Relaxed surfaces of S3Ga2 (P321)

Miller indices refer to the conventional cell with roughly a = 9.6 Å, c = 18.6 Å. A slab's termination, or an adsorbate's site, needn't be the most stable one. Unless it was free, the lattice is the bulk crystal's, which may come from another functional.

A (0001) slab (28 Ga and 42 S atoms), relaxed in r2SCAN+rVV10:
70
Lattice="9.5056 0 0 -4.7528 8.2321 0 0 0 29.2502" pbc="T T F"
S 7.465 0.393 6.98
S 1.361 1.571 6.98
S 4.753 2.744 6.978
S -1.356 3.922 6.982
S 2.034 5.097 6.982
S 5.433 6.268 6.98
S -0.679 7.445 6.982
Ga 5.427 0.785 8.11
Ga -0.678 1.96 8.104
Ga 2.719 3.14 8.11
Ga 6.112 4.308 8.11
Ga 0 5.488 8.117
Ga 3.395 6.665 8.104
Ga -2.716 7.84 8.104
S 0 0 9.64
S 3.4 1.174 9.651
S 6.789 2.357 9.651
S 0.679 3.528 9.655
S 4.07 4.701 9.651
S -2.037 5.88 9.655
S 1.358 7.056 9.655
Ga 0 0 11.828
Ga 3.405 1.172 11.839
Ga 6.788 2.363 11.839
Ga 0.68 3.53 11.844
Ga 4.065 4.698 11.839
Ga -2.036 5.878 11.844
Ga 1.356 7.056 11.844
S 7.471 0.402 12.866
S 1.366 1.561 12.866
S 4.753 2.744 12.89
S -1.354 3.921 12.889
S 2.034 5.099 12.889
S 5.422 6.269 12.866
S -0.68 7.445 12.889
S 4.073 0.788 16.361
S 0.669 1.963 16.384
S 6.787 3.133 16.361
S 3.398 4.311 16.361
S 0 5.488 16.361
S -3.387 6.671 16.384
S 2.718 7.83 16.384
Ga 0 0 17.423
Ga 6.109 1.176 17.406
Ga 2.717 2.354 17.406
Ga -0.687 3.535 17.411
Ga 5.433 4.702 17.406
Ga 2.036 5.869 17.411
Ga -1.348 7.06 17.411
S 0 0 19.61
S 6.11 1.176 19.595
S 2.716 2.352 19.595
S -0.683 3.532 19.599
S 5.432 4.704 19.595
S 2.036 5.875 19.599
S -1.353 7.058 19.599
Ga 2.036 0.392 21.146
Ga 8.148 1.567 21.146
Ga 4.753 2.744 21.133
Ga 1.36 3.924 21.14
Ga -2.034 5.093 21.14
Ga 4.074 6.272 21.146
Ga 0.675 7.447 21.14
S 4.074 0.787 22.269
S 0.68 1.964 22.27
S 6.787 3.135 22.269
S 3.397 4.311 22.269
S 0 5.488 22.272
S -3.392 6.661 22.27
S 2.712 7.839 22.27

A (0001) slab (28 Ga and 42 S atoms), relaxed in r2SCAN+rVV10:
70
Lattice="9.5056 0 0 -4.7528 8.2321 0 0 0 29.2033" pbc="T T F"
S 4.075 0.786 6.978
S 0.679 1.963 6.975
S 6.788 3.136 6.978
S 3.396 4.31 6.978
S 0 5.488 6.973
S -3.392 6.663 6.975
S 2.713 7.838 6.975
Ga 0 0 8.009
Ga 6.112 1.175 8.02
Ga 2.714 2.351 8.02
Ga -0.681 3.531 8.017
Ga 5.432 4.706 8.02
Ga 2.035 5.877 8.017
Ga -1.354 7.056 8.017
S 0 0 10.196
S 6.108 1.176 10.209
S 2.717 2.354 10.209
S -0.682 3.532 10.205
S 5.433 4.702 10.209
S 2.035 5.876 10.205
S -1.353 7.056 10.205
Ga 2.039 0.4 11.734
Ga 8.139 1.566 11.734
Ga 4.08 6.266 11.734
Ga 4.753 2.744 11.766
Ga 1.359 3.925 11.756
Ga -2.033 5.093 11.756
Ga 0.674 7.447 11.756
S 4.07 0.787 12.885
S 0.667 1.962 12.863
S 6.789 3.132 12.885
S 3.399 4.314 12.885
S 0 5.488 12.89
S -3.387 6.674 12.863
S 2.72 7.828 12.863
S 7.473 0.404 16.34
S 1.366 1.558 16.34
S 4.753 2.744 16.313
S -1.354 3.918 16.318
S 2.036 5.101 16.318
S 5.419 6.27 16.34
S -0.682 7.445 16.318
Ga 5.427 0.786 17.447
Ga 2.719 3.139 17.447
Ga 6.112 4.307 17.447
Ga 0 5.488 17.437
Ga -0.673 1.966 17.469
Ga 3.387 6.666 17.469
Ga -2.714 7.832 17.469
S 0 0 19.008
S 3.4 1.176 18.998
S 6.788 2.356 18.998
S 0.68 3.53 18.994
S 4.071 4.7 18.998
S -2.036 5.878 18.994
S 1.356 7.056 18.994
Ga 0 0 21.194
Ga 3.398 1.176 21.186
Ga 6.788 2.355 21.186
Ga 0.679 3.526 21.183
Ga 4.072 4.701 21.186
Ga -2.038 5.881 21.183
Ga 1.359 7.057 21.183
S 7.466 0.394 22.228
S 1.361 1.569 22.228
S 4.753 2.744 22.23
S -1.357 3.922 22.225
S 2.035 5.096 22.225
S 5.431 6.269 22.228
S -0.678 7.446 22.225
